Relaxed point defects in Hf2ON2 (P1)

Each is one defect in a periodic cell, named by the atoms that it adds and removes. Nearby atoms may have rearranged, and its site needn't be the most stable one. Unless it was free, the lattice is the bulk crystal's, which may come from another functional.

One Hf vacancy (Hf31N32O16), relaxed in r2SCAN:
79
Lattice="5.7817 -4.076 7.1268 5.7941 8.2042 0.0006 5.7993 20.5382 7.13" pbc="T T T"
Hf 2.527 4.38 0.472
N 1.657 2.246 1.385
Hf 5.362 5.4 1.843
O 4.743 7.548 1.844
Hf 5.544 11.417 2.127
Hf 2.599 7.274 2.177
N 3.28 5.159 2.356
N 6.292 12.648 3.632
Hf 8.688 18.369 3.641
N 6.182 6.007 3.667
N 5.031 10.154 3.799
Hf 5.373 8.033 3.948
Hf 8.231 6.469 4.034
Hf 8.378 12.2 3.991
N 8.926 16.327 4.043
Hf 5.408 14.554 4.08
O 3.752 2.301 4.154
O 7.35 8.411 4.264
Hf 8.276 3.386 5.322
O 6.076 3.139 5.435
Hf 5.457 11.555 5.363
N 9.21 13.381 5.361
O 6.627 15.672 5.526
O 8.909 19.604 5.489
O 9.517 7.462 5.559
Hf 5.595 5.316 5.663
Hf 8.454 9.397 5.702
N 7.447 11.243 5.779
Hf 5.568 17.629 5.753
Hf 5.846 -1.02 5.883
N 5.085 7.35 5.91
N 4.879 13.535 5.935
Hf 8.744 15.394 5.899
N 7.708 5.354 5.959
Hf 11.416 4.106 7.131
Hf 8.709 12.284 7.186
O 10.871 18.779 7.242
N 10.411 24.745 7.229
O 7.976 2.384 7.252
N 7.472 8.328 7.284
Hf 8.542 6.542 7.39
N 9.496 10.258 7.372
N 6.588 18.617 7.356
Hf 11.551 22.937 7.419
Hf 11.52 10.667 7.464
N 8.951 16.772 7.516
Hf 8.671 18.752 7.499
O 10.572 6.009 7.583
N 11.903 8.522 7.553
N 10.753 12.732 7.593
O 7.848 14.234 7.593
Hf 11.203 16.664 7.74
N 7.633 21.76 7.82
N 7.848 5.29 8.943
N 11.028 21.681 8.864
Hf 8.241 9.541 8.964
O 7.73 11.679 8.957
N 10.63 15.194 9.177
O 9.228 7.653 9.316
Hf 8.565 15.564 9.283
Hf 11.174 19.685 9.27
O 12.16 24.127 9.272
N 12.12 11.168 9.441
Hf 11.576 13.311 9.399
N 9.16 19.309 9.373
N 12.009 17.62 9.55
Hf 11.521 22.477 10.665
N 9.145 10.135 10.798
N 9.115 16.849 10.837
N 13.735 22.491 10.879
Hf 11.166 16.339 10.981
Hf 14.021 20.424 10.982
O 10.396 12.621 11.091
O 12.414 14.517 11.221
N 11.813 20.451 11.167
N 12.175 17.478 12.57
Hf 14.335 17.718 12.695
N 13.816 19.759 12.932
N 16.091 23.567 12.875
